Relaxed structures from a DFT study of O on Se's site in free-standing monolayer SnSe (puckered)

They can include metastable forms and reference structures, such as a clean host or a free molecule. Learned potentials proposed many of the starting structures, and made any amorphous part.

A slab (OSe49Sn50, charge +2), relaxed in r2SCAN+rVV10:
100
Lattice="20.8404 0 0 0 22.4615 0 0 0 19" pbc="T T F"
Sn 0.06 4.381 7.83
Sn 16.758 8.965 7.848
Sn 0.014 22.45 7.764
Sn 12.526 0.016 7.923
Sn 16.632 0.101 7.907
Sn 4.187 4.476 7.887
Sn 8.306 4.451 7.872
Sn 12.399 4.545 7.884
Sn 16.529 4.617 7.905
Sn 0.048 8.969 7.866
Sn 4.162 8.952 7.861
Sn 8.247 9.006 7.891
Sn 12.448 8.982 7.899
Sn 8.402 13.388 7.872
Sn 0.01 13.458 7.922
Sn 12.563 13.509 7.877
Sn 16.688 13.504 7.882
Sn 12.531 17.999 7.943
Sn 16.664 18.011 7.93
Sn 20.736 18.053 7.869
Se 2.716 20.005 7.938
Sn 4.361 22.411 7.914
Sn 8.394 0.009 8.006
Se 2.145 2.592 8.007
Sn 4.153 13.508 7.956
Sn 8.448 18.189 7.985
Se 14.773 6.921 8.098
Se 2.108 7.082 8.138
Se 18.799 7.136 8.147
Se 10.373 7.175 8.14
Se 10.524 11.511 8.087
Se 14.6 11.644 8.143
Se 18.792 11.624 8.132
Se 6.253 2.557 8.155
Se 10.4 2.622 8.217
Se 14.513 2.736 8.169
Se 6.239 7.101 8.195
Se 2.113 11.632 8.203
Se 6.253 11.647 8.18
Se 14.623 16.127 8.213
Se 18.753 16.126 8.17
Se 10.406 16.183 8.196
Se 6.067 16.433 8.159
Se 14.614 20.64 8.229
Se 18.728 20.705 8.196
Se 19.179 2.199 8.275
Se 2.098 16.209 8.317
Se 10.46 20.589 8.273
Se 6.338 20.568 8.37
Sn 4.018 17.918 8.767
O 0.839 22.293 9.682
Sn 1.667 1.648 10.506
Se 8.3 4.847 10.541
Se 0.057 4.861 10.503
Se 0.023 9.346 10.547
Se 4.182 9.36 10.537
Se 16.695 9.38 10.514
Se 8.391 13.819 10.509
Se 20.799 18.489 10.507
Se 4.153 0.375 10.569
Se 12.498 0.417 10.586
Se 16.591 0.523 10.579
Se 16.906 4.649 10.576
Se 4.147 4.791 10.565
Se 12.46 4.985 10.56
Se 12.622 9.232 10.567
Se 8.335 9.407 10.568
Se 20.829 13.845 10.595
Se 4.18 13.939 10.645
Se 12.512 13.866 10.553
Se 16.703 13.85 10.566
Se 12.555 18.356 10.625
Se 16.714 18.423 10.618
Sn 1.872 20.584 10.566
Se 8.352 0.419 10.667
Se 8.396 18.393 10.678
Sn 6.209 2.305 10.847
Sn 2.105 6.704 10.817
Sn 18.873 6.699 10.818
Sn 10.314 6.783 10.825
Sn 14.488 6.844 10.775
Sn 10.406 11.231 10.775
Sn 14.65 11.236 10.811
Sn 18.784 11.223 10.814
Sn 18.748 15.749 10.843
Sn 10.406 2.286 10.901
Sn 14.499 2.34 10.86
Sn 18.607 2.406 10.899
Sn 6.176 6.677 10.868
Sn 2.096 11.187 10.871
Sn 6.225 11.245 10.857
Sn 10.442 15.723 10.854
Sn 14.597 15.701 10.877
Sn 6.264 15.8 10.883
Sn 14.587 20.264 10.903
Sn 18.713 20.293 10.86
Sn 2.016 15.668 11.02
Sn 10.506 20.239 10.959
Sn 6.381 20.282 11.071
Se 4.301 18.305 11.236

A slab (OSe49Sn50, charge +2), relaxed in r2SCAN+rVV10:
100
Lattice="20.8404 0 0 0 22.4615 0 0 0 19" pbc="T T F"
Se 2.202 20.522 7.51
Sn 0.022 22.393 7.857
Sn 4.298 0.161 8.094
Sn 4.214 17.878 8.086
Sn 20.836 17.938 8.147
Sn 12.499 0.002 8.337
Sn 8.424 0.101 8.311
Sn 16.601 0.117 8.262
Sn 20.814 4.546 8.325
Sn 8.359 17.958 8.332
Sn 4.072 4.513 8.431
Sn 12.496 4.612 8.442
Sn 4.149 8.994 8.432
Sn 20.821 9.014 8.439
Sn 4.175 13.432 8.371
Sn 20.821 13.437 8.379
Sn 12.529 17.993 8.423
Sn 16.695 18.041 8.397
Se 18.702 20.702 8.364
Se 1.981 2.624 8.482
Sn 8.328 4.532 8.457
Sn 16.699 4.493 8.46
Sn 8.256 9.001 8.511
Sn 16.685 9.043 8.494
Sn 8.366 13.472 8.501
Sn 12.5 13.515 8.534
Sn 16.635 13.487 8.517
Se 2.075 16.109 8.483
Se 6.291 20.749 8.458
Se 6.152 2.588 8.616
Sn 12.49 8.956 8.583
Se 6.269 16.063 8.635
Se 10.416 20.615 8.628
Se 14.601 20.639 8.634
Se 18.859 2.555 8.681
Se 10.433 2.726 8.691
Se 14.551 2.727 8.675
Se 2.069 7.15 8.699
Se 18.712 7.165 8.742
Se 2.073 11.587 8.693
Se 6.282 11.616 8.741
Se 18.709 11.614 8.743
Se 10.425 16.135 8.721
Se 18.792 16.154 8.702
Se 6.223 7.103 8.76
Se 10.342 7.08 8.762
Se 14.63 7.081 8.757
Se 10.469 11.592 8.821
Se 14.544 11.616 8.828
Se 14.638 16.168 8.773
O 0.667 22.152 9.88
Sn 2.067 20.517 10.049
Se 3.97 18.651 10.691
Se 3.683 0.023 10.845
Sn 1.326 1.488 10.841
Se 0.246 18.792 10.79
Se 12.488 0.372 11.013
Se 8.339 0.467 11.004
Se 16.636 0.489 10.964
Se 0.007 4.89 11.013
Se 0.029 13.889 11.039
Se 4.133 13.897 11.03
Se 8.25 18.429 10.984
Se 16.853 18.578 11.049
Sn 18.834 20.535 11.037
Se 4.064 4.81 11.1
Se 4.16 9.371 11.109
Se 20.825 9.372 11.116
Se 12.52 18.419 11.088
Sn 6.21 20.329 11.132
Se 8.177 4.725 11.169
Se 16.788 4.744 11.169
Se 12.485 4.934 11.151
Se 8.309 9.381 11.187
Se 16.66 9.401 11.179
Se 8.325 13.911 11.174
Se 16.702 13.921 11.19
Se 12.508 13.973 11.199
Sn 2.096 15.786 11.189
Sn 14.511 2.264 11.334
Sn 6.397 2.439 11.274
Sn 18.55 2.5 11.333
Se 12.499 9.233 11.277
Sn 6.239 15.751 11.309
Sn 10.403 20.249 11.306
Sn 14.627 20.304 11.32
Sn 10.454 2.258 11.351
Sn 2.05 6.741 11.376
Sn 6.085 6.68 11.425
Sn 10.391 6.744 11.419
Sn 18.84 6.744 11.404
Sn 14.551 6.784 11.413
Sn 2.074 11.24 11.378
Sn 6.214 11.248 11.42
Sn 18.767 11.256 11.422
Sn 18.788 15.738 11.366
Sn 10.415 15.82 11.406
Sn 14.59 15.815 11.44
Sn 10.386 11.201 11.477
Sn 14.587 11.211 11.49

A slab (OSe49Sn50, charge +2), relaxed in r2SCAN+rVV10:
100
Lattice="20.8404 0 0 0 22.4615 0 0 0 19" pbc="T T F"
Sn 20.826 4.558 7.948
Sn 4.173 9.025 8.018
Sn 16.639 9.024 8.016
Sn 20.827 9.034 7.996
Sn 4.175 13.529 8.013
Sn 12.476 13.541 8.049
Sn 16.637 13.529 8.012
Sn 20.827 13.529 7.999
Sn 20.827 18.002 8.015
Sn 4.13 0.039 8.105
Sn 16.681 0.038 8.1
Sn 20.825 0.231 8.138
Sn 4.17 4.543 8.111
Sn 16.641 4.542 8.109
Sn 8.321 8.995 8.072
Sn 12.49 8.995 8.072
Sn 8.335 13.54 8.05
Sn 4.133 18.067 8.118
Sn 16.679 18.067 8.116
Sn 8.315 0.065 8.191
Sn 12.497 0.065 8.19
Se 2.072 2.662 8.188
Se 18.741 2.663 8.19
Sn 8.321 4.521 8.155
Sn 12.489 4.52 8.153
Se 2.084 7.158 8.211
Se 18.729 7.157 8.211
Se 2.082 11.647 8.181
Se 6.266 11.646 8.231
Se 14.545 11.646 8.228
Se 18.731 11.647 8.178
Se 2.084 16.129 8.23
Se 18.728 16.129 8.228
Sn 8.317 18.075 8.153
Sn 12.494 18.074 8.151
Se 6.23 2.637 8.321
Se 14.581 2.638 8.322
Se 6.237 7.115 8.296
Se 10.405 7.112 8.305
Se 14.575 7.115 8.294
Se 10.406 11.657 8.263
Se 6.207 16.201 8.303
Se 10.405 16.181 8.306
Se 14.605 16.201 8.3
Se 6.23 20.622 8.328
Se 14.581 20.622 8.328
Se 10.405 2.627 8.358
Se 10.406 20.638 8.358
Se 1.985 20.704 8.357
Se 18.826 20.703 8.356
O 20.826 0.883 10.145
Se 20.827 4.91 10.634
Se 4.15 9.4 10.705
Se 16.662 9.399 10.703
Se 20.825 9.397 10.683
Se 4.154 13.865 10.709
Se 8.318 13.904 10.743
Se 12.496 13.904 10.742
Se 16.658 13.864 10.707
Se 20.825 13.867 10.697
Se 20.826 18.301 10.7
Se 4.065 0.401 10.758
Se 16.747 0.401 10.753
Sn 1.707 2.058 10.82
Sn 19.105 2.056 10.823
Se 4.106 4.866 10.782
Se 8.306 4.886 10.828
Se 12.506 4.886 10.826
Se 16.706 4.865 10.779
Se 8.321 9.386 10.752
Se 12.491 9.385 10.752
Sn 2.07 11.288 10.85
Sn 18.741 11.288 10.847
Se 4.083 18.43 10.812
Se 8.297 18.407 10.833
Se 12.515 18.407 10.831
Se 16.729 18.43 10.809
Se 8.291 0.417 10.856
Se 12.522 0.417 10.855
Sn 2.055 6.783 10.888
Sn 18.756 6.782 10.888
Sn 6.235 11.284 10.897
Sn 10.407 11.264 10.933
Sn 14.577 11.284 10.894
Sn 2.061 15.757 10.9
Sn 18.749 15.758 10.898
Sn 6.147 2.287 11.013
Sn 14.665 2.286 11.014
Sn 6.195 6.75 10.981
Sn 14.617 6.749 10.979
Sn 10.406 6.771 10.987
Sn 6.233 15.759 10.964
Sn 10.407 15.798 10.969
Sn 14.579 15.759 10.962
Sn 2.018 20.237 11.019
Sn 18.794 20.237 11.019
Sn 6.207 20.314 11.02
Sn 10.407 20.276 11.05
Sn 14.605 20.314 11.021
Sn 10.407 2.281 11.052

A slab (OSe49Sn50, charge +2), relaxed in r2SCAN+rVV10:
100
Lattice="20.8404 0 0 0 22.4615 0 0 0 19" pbc="T T F"
Sn 0.007 4.556 7.95
Sn 0.005 9.027 8.005
Sn 4.193 9.016 8.025
Sn 16.658 9.016 8.026
Sn 0.005 13.514 7.99
Sn 4.195 13.515 8.004
Sn 8.355 13.526 8.044
Sn 12.496 13.526 8.044
Sn 16.656 13.515 8.004
Sn 0.005 17.989 7.991
Sn 4.151 0.032 8.085
Sn 16.699 0.034 8.087
Sn 0.006 0.223 8.12
Sn 4.189 4.539 8.116
Sn 16.663 4.54 8.12
Sn 8.341 8.987 8.083
Sn 12.51 8.987 8.083
Sn 4.153 18.055 8.096
Sn 8.338 18.062 8.132
Sn 12.513 18.063 8.133
Sn 16.698 18.055 8.097
Sn 8.335 0.059 8.177
Sn 12.516 0.059 8.178
Se 2.09 2.659 8.183
Se 18.761 2.66 8.183
Sn 8.341 4.517 8.161
Sn 12.51 4.518 8.162
Se 2.103 7.15 8.223
Se 18.748 7.15 8.223
Se 2.101 11.634 8.182
Se 6.287 11.633 8.232
Se 14.564 11.633 8.232
Se 18.749 11.634 8.182
Se 2.103 16.117 8.209
Se 18.747 16.118 8.21
Se 6.25 2.634 8.319
Se 14.602 2.635 8.319
Se 6.256 7.106 8.307
Se 10.425 7.104 8.319
Se 14.594 7.107 8.308
Se 10.426 11.643 8.265
Se 6.227 16.19 8.285
Se 10.426 16.17 8.292
Se 14.624 16.19 8.286
Se 6.25 20.616 8.31
Se 10.426 20.632 8.342
Se 14.601 20.616 8.311
Se 2.007 20.697 8.336
Se 18.844 20.698 8.335
Se 10.426 2.623 8.358
O 0.006 0.867 10.13
Se 0.005 4.898 10.637
Se 4.082 0.389 10.739
Se 16.769 0.39 10.742
Se 0.005 9.392 10.691
Se 4.17 9.393 10.712
Se 16.681 9.393 10.713
Se 0.005 13.863 10.687
Se 4.173 13.862 10.698
Se 8.336 13.899 10.735
Se 12.514 13.899 10.736
Se 16.678 13.862 10.699
Se 0.005 18.293 10.676
Se 8.309 0.404 10.843
Se 12.542 0.405 10.844
Sn 1.726 2.042 10.814
Sn 19.127 2.043 10.812
Se 4.123 4.853 10.787
Se 8.325 4.873 10.835
Se 12.525 4.874 10.836
Se 16.726 4.854 10.791
Se 8.34 9.38 10.762
Se 12.51 9.38 10.763
Se 4.101 18.422 10.789
Se 8.316 18.399 10.812
Se 12.535 18.399 10.812
Se 16.75 18.423 10.79
Sn 2.074 6.771 10.899
Sn 18.778 6.771 10.9
Sn 2.091 11.282 10.851
Sn 6.255 11.278 10.899
Sn 10.425 11.259 10.936
Sn 14.596 11.278 10.9
Sn 18.76 11.282 10.852
Sn 2.081 15.756 10.881
Sn 6.252 15.756 10.948
Sn 14.599 15.756 10.949
Sn 18.77 15.756 10.881
Sn 6.166 2.272 11.01
Sn 14.685 2.273 11.009
Sn 6.213 6.736 10.992
Sn 14.636 6.737 10.993
Sn 10.425 6.757 11
Sn 10.425 15.795 10.956
Sn 2.037 20.229 10.998
Sn 18.815 20.23 10.997
Sn 6.227 20.305 11.002
Sn 10.425 20.268 11.034
Sn 14.624 20.306 11.003
Sn 10.425 2.267 11.05

A slab (OSe49Sn50), relaxed in r2SCAN+rVV10:
100
Lattice="20.8404 0 0 0 22.4615 0 0 0 19" pbc="T T F"
Sn 0.006 4.55 7.911
Sn 0 0.168 7.976
Sn 4.187 4.537 8.05
Sn 16.661 4.539 8.049
Sn 4.156 22.455 7.995
Sn 16.688 22.451 7.993
Sn 8.334 0.025 8.087
Sn 12.508 0.025 8.086
Sn 8.336 4.507 8.095
Sn 12.51 4.508 8.093
Sn 0.002 9.035 8.078
Sn 4.183 9.022 8.102
Sn 16.658 9.024 8.104
Sn -0.001 13.501 8.112
Sn 4.186 13.507 8.132
Sn 16.654 13.507 8.134
Sn 4.14 18.023 8.135
Sn 16.697 18.02 8.135
Sn 20.838 17.966 8.056
Se 2.094 2.681 8.156
Se 18.755 2.685 8.154
Sn 8.34 9.002 8.153
Sn 12.499 9.004 8.155
Sn 8.343 13.524 8.175
Sn 12.497 13.524 8.178
Sn 8.331 18.025 8.152
Sn 12.506 18.024 8.151
Se 6.243 2.642 8.299
Se 10.423 2.64 8.337
Se 14.603 2.643 8.294
Se 2.091 7.17 8.309
Se 18.751 7.17 8.304
Se 6.248 20.608 8.333
Se 14.595 20.607 8.332
Se 2.007 20.684 8.347
Se 18.837 20.68 8.345
Se 6.254 7.142 8.374
Se 10.42 7.131 8.388
Se 14.585 7.145 8.373
Se 2.095 11.647 8.367
Se 6.276 11.647 8.409
Se 14.564 11.647 8.412
Se 18.745 11.646 8.368
Se 10.419 11.664 8.428
Se 2.093 16.114 8.365
Se 18.746 16.113 8.369
Se 6.218 16.182 8.418
Se 10.419 16.155 8.428
Se 14.619 16.18 8.422
Se 10.422 20.623 8.368
O 0 0.829 9.989
Se 4.093 0.397 10.64
Se 16.757 0.399 10.637
Se 0.003 4.863 10.595
Se 8.314 0.418 10.746
Se 12.536 0.416 10.745
Sn 1.701 1.985 10.732
Sn 19.14 1.987 10.729
Se 4.128 4.841 10.723
Se 16.714 4.843 10.723
Se 0.001 9.387 10.746
Se 0 18.334 10.717
Se 8.32 4.858 10.765
Se 12.524 4.858 10.764
Se 4.166 9.376 10.772
Se 8.341 9.37 10.82
Se 12.498 9.371 10.821
Se 16.676 9.374 10.775
Se 0 13.876 10.78
Se 4.173 13.882 10.797
Se 8.329 13.921 10.841
Se 12.509 13.92 10.844
Se 16.666 13.882 10.799
Se 8.31 18.429 10.811
Se 12.527 18.429 10.811
Se 4.092 18.46 10.808
Se 16.744 18.459 10.807
Sn 6.169 2.263 10.962
Sn 10.425 2.266 11.003
Sn 14.677 2.267 10.956
Sn 2.069 6.715 10.963
Sn 6.211 6.703 11.033
Sn 10.422 6.715 11.047
Sn 14.632 6.705 11.032
Sn 18.776 6.717 10.958
Sn 2.084 11.242 11.031
Sn 18.757 11.242 11.033
Sn 2.077 15.742 11.033
Sn 18.762 15.741 11.037
Sn 2.025 20.261 10.994
Sn 6.219 20.321 11.01
Sn 10.418 20.281 11.042
Sn 14.613 20.321 11.009
Sn 18.81 20.259 10.993
Sn 6.249 11.232 11.069
Sn 10.42 11.23 11.089
Sn 14.592 11.232 11.072
Sn 6.245 15.759 11.077
Sn 10.42 15.792 11.088
Sn 14.595 15.759 11.08

A slab (OSe49Sn50), relaxed in r2SCAN+rVV10:
100
Lattice="20.8404 0 0 0 22.4615 0 0 0 19" pbc="T T F"
Sn 0.003 0.059 7.92
Sn 20.695 18.048 7.921
Sn 4.291 22.345 7.881
Sn 8.38 0.016 8.037
Sn 0.046 4.388 8.04
Sn 4.074 18.039 7.986
Se 2.387 20.279 8.026
Sn 12.476 0.063 8.071
Sn 16.584 0.174 8.075
Sn 4.18 4.515 8.059
Sn 8.298 4.558 8.068
Sn 12.381 4.66 8.139
Sn 0.022 9.009 8.121
Sn 4.129 9.037 8.092
Sn 16.684 13.479 8.139
Sn 20.79 13.505 8.068
Sn 4.06 13.61 8.086
Sn 8.44 17.876 8.064
Sn 12.542 18.002 8.121
Sn 16.642 18.048 8.091
Se 2.151 2.611 8.161
Sn 16.578 4.616 8.185
Sn 16.743 8.904 8.169
Sn 8.201 9.128 8.166
Sn 12.383 9.133 8.203
Sn 12.588 13.392 8.163
Sn 8.233 13.623 8.154
Se 6.273 2.658 8.251
Se 2.101 7.147 8.34
Se 6.519 15.858 8.342
Se 18.683 16.147 8.32
Se 1.947 16.239 8.259
Se 6.364 20.56 8.251
Se 10.456 20.618 8.324
Se 18.663 20.801 8.313
Se 19.13 2.269 8.444
Se 10.385 2.715 8.365
Se 14.459 2.819 8.386
Se 18.836 7.12 8.409
Se 6.204 7.185 8.405
Se 10.292 7.301 8.42
Se 10.674 11.368 8.424
Se 18.756 11.612 8.382
Se 2.049 11.683 8.37
Se 6.147 11.784 8.383
Se 10.535 16.084 8.392
Se 14.631 16.155 8.4
Se 14.572 20.697 8.366
Se 14.877 6.827 8.455
Se 14.664 11.582 8.458
O 0.726 22.407 9.898
Se 4.183 0.343 10.546
Se 20.726 18.568 10.549
Sn 1.794 20.641 10.626
Se 8.306 0.393 10.702
Se 12.447 0.451 10.739
Sn 1.723 1.679 10.673
Se 0.114 4.843 10.712
Se 4.141 4.811 10.738
Se 8.26 4.903 10.746
Se 20.802 13.943 10.72
Se 4.031 14.067 10.743
Se 4.346 18.16 10.66
Se 8.397 18.357 10.717
Se 16.536 0.556 10.751
Se 12.353 5.033 10.817
Se 16.763 9.348 10.834
Se 0.028 9.387 10.792
Se 4.124 9.446 10.755
Se 8.193 9.544 10.833
Se 8.573 13.647 10.822
Se 12.597 13.87 10.823
Se 16.705 13.899 10.804
Se 12.526 18.407 10.782
Se 16.676 18.502 10.765
Sn 6.182 2.258 10.911
Se 17.003 4.548 10.855
Se 12.749 9.107 10.871
Sn 1.953 15.912 10.945
Sn 6.278 20.16 10.927
Sn 10.328 2.281 11.021
Sn 14.443 2.376 11.044
Sn 2.115 6.72 11.004
Sn 2.048 11.29 11.039
Sn 18.74 15.799 10.992
Sn 6.083 15.947 10.998
Sn 10.418 20.258 10.997
Sn 14.542 20.324 11.033
Sn 18.668 20.378 10.955
Sn 18.651 2.34 11.072
Sn 18.89 6.627 11.064
Sn 6.148 6.713 11.059
Sn 10.25 6.845 11.075
Sn 14.433 6.873 11.105
Sn 14.671 11.137 11.119
Sn 18.794 11.251 11.055
Sn 6.111 11.384 11.051
Sn 10.261 11.396 11.085
Sn 10.493 15.675 11.061
Sn 14.622 15.755 11.063

A slab (OSe49Sn50), relaxed in r2SCAN+rVV10:
100
Lattice="20.8404 0 0 0 22.4615 0 0 0 19" pbc="T T F"
Sn 0.001 4.55 7.906
Sn 0 0.159 7.966
Sn 4.187 4.533 8.045
Sn 16.655 4.533 8.041
Sn 4.151 22.441 7.984
Sn 16.69 22.44 7.983
Sn 8.332 0.012 8.075
Sn 12.509 0.012 8.074
Se 2.091 2.682 8.143
Se 18.752 2.684 8.14
Sn 8.333 4.5 8.085
Sn 12.509 4.5 8.084
Sn 0.001 9.037 8.085
Sn 4.187 9.026 8.11
Sn 16.657 9.024 8.11
Sn 0.001 13.497 8.129
Sn 4.189 13.502 8.143
Sn 16.654 13.502 8.141
Sn 0.002 17.951 8.062
Sn 4.142 18.011 8.137
Sn 8.332 18.017 8.15
Sn 12.51 18.016 8.149
Sn 16.7 18.011 8.136
Sn 8.341 8.998 8.155
Sn 12.501 8.998 8.155
Sn 8.345 13.522 8.181
Sn 12.497 13.522 8.181
Se 6.24 2.635 8.29
Se 10.421 2.634 8.325
Se 14.601 2.635 8.288
Se 2.095 7.172 8.306
Se 18.749 7.17 8.306
Se 6.245 20.597 8.325
Se 14.597 20.597 8.323
Se 2.003 20.673 8.342
Se 18.838 20.672 8.337
Se 6.256 7.139 8.379
Se 10.421 7.124 8.387
Se 14.586 7.14 8.377
Se 2.098 11.639 8.382
Se 6.281 11.639 8.419
Se 14.562 11.639 8.417
Se 18.745 11.64 8.381
Se 10.421 11.66 8.434
Se 2.096 16.099 8.377
Se 10.421 16.148 8.428
Se 18.748 16.1 8.377
Se 6.22 16.171 8.426
Se 14.622 16.17 8.426
Se 10.421 20.612 8.358
O 20.838 0.828 9.977
Se 4.086 0.39 10.627
Se 16.756 0.39 10.626
Se 0.003 4.857 10.59
Se 8.309 0.41 10.732
Se 12.535 0.41 10.731
Sn 1.7 1.983 10.718
Sn 19.14 1.986 10.717
Se 4.126 4.83 10.72
Se 16.717 4.828 10.716
Se 0.001 18.327 10.72
Se 8.32 4.846 10.757
Se 12.523 4.845 10.756
Se 0.001 9.377 10.756
Se 4.169 9.366 10.783
Se 8.345 9.361 10.824
Se 12.499 9.361 10.823
Se 16.673 9.366 10.783
Se 0.001 13.87 10.797
Se 4.175 13.876 10.809
Se 8.332 13.919 10.848
Se 12.511 13.918 10.847
Se 16.668 13.876 10.808
Se 8.312 18.428 10.808
Se 12.53 18.428 10.806
Se 4.095 18.458 10.806
Se 16.748 18.459 10.805
Sn 6.163 2.257 10.953
Sn 10.422 2.257 10.991
Sn 14.679 2.258 10.951
Sn 2.067 6.711 10.957
Sn 6.209 6.688 11.035
Sn 10.421 6.701 11.042
Sn 14.635 6.687 11.033
Sn 18.775 6.708 10.958
Sn 2.085 11.231 11.044
Sn 18.757 11.232 11.043
Sn 2.079 15.738 11.047
Sn 18.764 15.737 11.047
Sn 2.028 20.257 10.992
Sn 6.223 20.322 11.004
Sn 10.422 20.28 11.034
Sn 14.62 20.321 11.003
Sn 18.815 20.258 10.987
Sn 6.252 11.224 11.077
Sn 10.422 11.221 11.094
Sn 14.591 11.225 11.076
Sn 6.245 15.755 11.086
Sn 10.421 15.793 11.091
Sn 14.598 15.754 11.086

A slab (OSe49Sn50), relaxed in r2SCAN+rVV10:
100
Lattice="20.8404 0 0 0 22.4615 0 0 0 19" pbc="T T F"
Sn 20.824 0.051 7.924
Sn 20.679 18.039 7.917
Sn 4.267 22.344 7.887
Sn 8.364 0.013 8.038
Sn 0.029 4.389 8.043
Sn 4.055 18.04 7.98
Se 2.362 20.279 8.023
Sn 12.464 0.061 8.075
Sn 16.573 0.173 8.076
Sn 4.164 4.509 8.061
Sn 8.284 4.55 8.071
Sn 12.371 4.652 8.142
Sn 0.007 9.001 8.119
Sn 4.116 9.029 8.085
Sn 16.67 13.47 8.131
Sn 20.776 13.498 8.06
Sn 4.044 13.601 8.076
Sn 8.215 13.62 8.144
Sn 8.423 17.874 8.057
Sn 12.53 17.997 8.115
Sn 16.628 18.041 8.087
Se 2.132 2.609 8.158
Sn 16.567 4.61 8.195
Sn 16.731 8.9 8.164
Sn 8.19 9.118 8.159
Sn 12.368 9.125 8.2
Sn 12.575 13.384 8.153
Se 6.345 20.561 8.249
Se 6.257 2.651 8.252
Se 2.087 7.138 8.34
Se 6.5 15.857 8.33
Se 18.667 16.137 8.313
Se 1.934 16.233 8.251
Se 10.442 20.616 8.322
Se 18.65 20.791 8.306
Se 10.372 2.707 8.368
Se 14.448 2.81 8.393
Se 18.819 7.113 8.413
Se 6.191 7.175 8.4
Se 10.28 7.288 8.417
Se 10.658 11.362 8.413
Se 18.743 11.605 8.377
Se 2.034 11.672 8.362
Se 6.134 11.776 8.372
Se 10.519 16.082 8.382
Se 14.615 16.148 8.394
Se 14.562 20.695 8.364
Se 19.121 2.268 8.468
Se 14.862 6.822 8.451
Se 14.648 11.573 8.452
O 0.708 22.396 9.901
Se 20.716 18.553 10.548
Se 4.161 0.342 10.553
Sn 1.785 20.629 10.628
Se 8.294 0.389 10.703
Se 12.437 0.443 10.744
Sn 1.695 1.674 10.668
Se 0.104 4.839 10.718
Se 4.129 4.807 10.739
Se 8.249 4.896 10.748
Se 4.115 9.439 10.748
Se 20.791 13.935 10.712
Se 4.021 14.058 10.733
Se 4.331 18.157 10.653
Se 8.383 18.353 10.711
Se 16.528 0.549 10.754
Se 12.345 5.026 10.819
Se 16.751 9.342 10.828
Se 0.017 9.382 10.788
Se 8.184 9.536 10.825
Se 8.559 13.641 10.812
Se 12.584 13.864 10.813
Se 16.691 13.888 10.796
Se 12.515 18.4 10.777
Se 16.67 18.495 10.761
Sn 6.167 2.252 10.912
Se 16.984 4.552 10.868
Se 12.736 9.099 10.867
Sn 1.941 15.903 10.936
Sn 6.265 20.154 10.924
Sn 18.666 20.37 10.95
Sn 10.318 2.275 11.023
Sn 2.105 6.719 11.005
Sn 2.039 11.286 11.032
Sn 6.102 11.377 11.04
Sn 18.727 15.791 10.986
Sn 6.068 15.944 10.986
Sn 10.409 20.25 10.994
Sn 14.535 20.315 11.03
Sn 18.633 2.343 11.094
Sn 14.434 2.368 11.051
Sn 18.88 6.627 11.07
Sn 6.137 6.708 11.055
Sn 10.242 6.84 11.074
Sn 14.426 6.866 11.104
Sn 14.659 11.131 11.113
Sn 18.782 11.246 11.05
Sn 10.25 11.392 11.075
Sn 10.481 15.667 11.05
Sn 14.61 15.747 11.057

A slab (OSe49Sn50, charge +1, net moment 1 μB), relaxed in r2SCAN+rVV10:
100
Lattice="20.8404 0 0 0 22.4615 0 0 0 19" pbc="T T F"
Sn 0 4.553 7.946
Sn 4.148 0.011 8.059
Sn 8.33 0.04 8.143
Sn 12.51 0.041 8.143
Sn 16.692 0.013 8.059
Sn 0 0.195 8.066
Sn 4.184 4.538 8.097
Sn 8.334 4.512 8.138
Sn 12.505 4.513 8.138
Sn 16.655 4.539 8.097
Sn 0.001 9.038 8.059
Sn 4.186 9.024 8.082
Sn 8.338 8.995 8.13
Sn 12.504 8.996 8.129
Sn 16.656 9.026 8.082
Sn 0.002 13.51 8.078
Sn 4.19 13.513 8.089
Sn 8.349 13.531 8.127
Sn 12.495 13.531 8.127
Sn 16.653 13.515 8.09
Sn 0.001 17.975 8.052
Sn 4.143 18.039 8.14
Sn 16.698 18.039 8.136
Se 2.087 2.673 8.185
Se 18.753 2.674 8.187
Sn 8.331 18.047 8.16
Sn 12.51 18.047 8.157
Se 6.241 2.638 8.326
Se 14.599 2.638 8.324
Se 2.096 7.165 8.282
Se 18.745 7.166 8.281
Se 2.098 11.641 8.301
Se 6.282 11.641 8.34
Se 14.561 11.643 8.341
Se 18.745 11.643 8.301
Se 2.097 16.112 8.317
Se 18.745 16.112 8.316
Se 6.244 20.611 8.341
Se 14.597 20.612 8.338
Se 10.42 2.633 8.36
Se 6.254 7.126 8.357
Se 10.422 7.117 8.364
Se 14.589 7.128 8.355
Se 10.422 11.658 8.36
Se 6.22 16.185 8.373
Se 10.421 16.165 8.374
Se 14.621 16.186 8.372
Se 10.42 20.627 8.371
Se 2.001 20.689 8.362
Se 18.838 20.69 8.359
O -0.001 0.852 10.079
Se 0 4.883 10.632
Se 4.082 0.394 10.709
Se 16.758 0.394 10.709
Se 0.001 9.391 10.738
Se 0 18.313 10.723
Se 8.306 0.412 10.806
Se 12.535 0.412 10.806
Sn 1.711 2.019 10.789
Sn 19.133 2.017 10.791
Se 4.123 4.847 10.771
Se 16.718 4.848 10.77
Se 8.321 4.865 10.811
Se 12.522 4.866 10.811
Se 4.169 9.383 10.762
Se 8.342 9.374 10.803
Se 12.502 9.375 10.803
Se 16.674 9.385 10.761
Se 0.001 13.868 10.759
Se 4.175 13.871 10.769
Se 8.334 13.914 10.805
Se 12.509 13.915 10.806
Se 16.668 13.873 10.769
Se 4.095 18.443 10.822
Se 8.311 18.417 10.83
Se 12.53 18.418 10.827
Se 16.745 18.444 10.818
Sn 2.069 6.745 10.947
Sn 18.772 6.745 10.945
Sn 6.162 2.269 11.003
Sn 10.42 2.267 11.039
Sn 14.679 2.27 11
Sn 6.21 6.718 11.028
Sn 10.42 6.736 11.034
Sn 14.632 6.719 11.027
Sn 10.422 11.245 11.025
Sn 2.087 11.262 10.968
Sn 6.252 11.255 11.003
Sn 14.591 11.256 11.004
Sn 18.757 11.263 10.968
Sn 2.08 15.746 10.988
Sn 18.764 15.747 10.987
Sn 6.249 15.759 11.034
Sn 10.422 15.801 11.038
Sn 14.594 15.76 11.034
Sn 2.028 20.247 11.018
Sn 18.811 20.247 11.015
Sn 6.221 20.317 11.027
Sn 14.619 20.318 11.023
Sn 10.42 20.278 11.054
